Relaxed structures: Cmcm La3TaO7(110) on R-3m RbPrSe2(0001)

2 cells of La3TaO7(110) on 6 of RbPrSe2(0001), with [001] along [1-100]; the film is strained by −2.1% and −2.5% in the plane and +1.8% along its normal. The learned potential PET-MAD placed the film on the substrate, for up to three pairs of terminations. DFT then relaxed up to 6 Å on each side of the interface, with the rest of the substrate held and the rest of the film rigid, and the same atoms of each slab alone.

The strained slab of Cmcm La3TaO7(110) alone (36 La, 84 O and 12 Ta atoms), relaxed in r2SCAN+rVV10:
132
Lattice="-6.5667 -3.7913 0 6.5667 -11.3739 0 0 0 33.6" pbc="T T F"
O -2.075 -11.44 6.483
O -5.358 -5.753 6.483
La 3.827 -9.325 7.556
La 0.544 -3.638 7.556
La -2.303 -9.664 7.792
La -5.586 -3.977 7.792
O -0.684 -13.822 8.168
O -3.967 -8.135 8.168
O 2.683 -7.521 8.622
O -0.6 -1.835 8.622
O -0.347 -8.784 8.799
O -3.63 -3.096 8.799
O -1.635 -10.94 9.969
O 3.72 -9.621 10.034
O -4.919 -5.253 9.969
O 0.437 -3.934 10.033
O 1.072 -11.161 10.138
O -2.211 -5.474 10.138
La 3.292 -12.098 10.239
La 0.008 -6.412 10.239
Ta -0.175 -9.711 10.493
Ta 3.096 -7.785 10.533
Ta -3.458 -4.024 10.493
Ta -0.187 -2.098 10.533
La -0.364 -13.192 10.56
La -3.647 -7.505 10.56
O 5.645 -11.719 10.938
O 2.362 -6.032 10.938
O 1.336 -8.507 10.992
O -1.948 -2.821 10.992
O 1.883 -13.874 11.094
O -1.4 -8.187 11.094
O -0.258 -10.169 12.439
O 3.587 -8.007 12.418
O -3.541 -4.482 12.439
O 0.304 -2.32 12.418
O 3.217 -11.787 12.501
O -0.066 -6.1 12.501
O -0.26 -13.464 12.884
O -3.543 -7.777 12.884
La 2.081 -9.855 13.135
La -1.202 -4.168 13.135
La 2.083 -13.653 13.616
La 5.362 -11.752 13.621
La -1.2 -7.966 13.616
La 2.079 -6.065 13.621
La -1.199 -11.756 14.1
La -4.483 -6.069 14.1
O 1.078 -8.125 14.291
O -2.205 -2.438 14.291
O -2.325 -9.819 14.642
O -5.608 -4.133 14.642
O 1.131 -11.384 14.861
O 3.888 -9.783 14.857
O -2.153 -5.697 14.861
O 0.605 -4.096 14.857
O -0.438 -13.077 16.334
O -3.721 -7.39 16.334
O 2.259 -13.378 16.408
O 5.024 -11.775 16.393
O -1.025 -7.691 16.408
O 1.74 -6.088 16.393
La 1.27 -8.455 16.602
La -2.013 -2.768 16.602
Ta 1.054 -11.873 16.797
Ta 4.338 -9.978 16.797
Ta -2.229 -6.187 16.797
Ta 1.055 -4.291 16.797
La -2.443 -9.607 16.992
La -5.726 -3.921 16.992
O -0.147 -10.368 17.195
O 3.653 -8.181 17.197
O -3.43 -4.681 17.195
O 0.369 -2.494 17.197
O 2.556 -10.677 17.265
O -0.728 -4.99 17.265
O 0.98 -12.351 18.741
O 4.795 -10.173 18.736
O -2.303 -6.664 18.741
O 1.512 -4.486 18.736
O 1.151 -8.242 18.952
O -2.132 -2.555 18.952
O -2.25 -9.935 19.305
O -5.534 -4.248 19.305
La 3.313 -11.989 19.494
La 0.03 -6.302 19.494
La 0.032 -10.1 19.974
La 3.311 -8.199 19.979
La -3.251 -4.413 19.974
La 0.028 -2.512 19.979
La 0.033 -13.89 20.458
La -3.251 -8.203 20.458
O 2.31 -10.259 20.65
O -0.973 -4.572 20.65
O 5.159 -11.964 21.14
O -1.07 -11.94 21.095
O -4.354 -6.253 21.095
O 1.875 -6.277 21.14
O 2.38 -13.491 21.169
O -0.904 -7.804 21.169
O 3.018 -8.255 22.524
O -0.266 -2.568 22.524
O 0.211 -9.862 22.622
O -2.448 -9.526 22.584
O -3.072 -4.175 22.622
O -5.731 -3.839 22.584
La 2.491 -10.543 23.002
La -0.793 -4.856 23.002
Ta -0.948 -8.362 23.056
Ta 2.318 -6.428 23.098
Ta -4.232 -2.675 23.056
Ta -0.965 -0.741 23.098
La -1.291 -11.725 23.356
O 4.96 -10.307 23.425
La -4.574 -6.038 23.356
O 1.677 -4.62 23.425
O 1.057 -12.582 23.547
O -2.226 -6.895 23.547
O 3.808 -12.771 23.615
O 0.525 -7.084 23.615
O 3.018 -6.971 24.81
O -0.265 -1.284 24.81
O -0.92 -8.849 24.95
O -4.204 -3.162 24.95
O 1.812 -10.486 25.386
O -1.472 -4.799 25.386
La 1.303 -8.284 25.784
La -1.98 -2.597 25.784
La 1.397 -12.601 26.02
La -1.886 -6.915 26.02
O 3.172 -12.88 27.07
O -0.111 -7.193 27.07
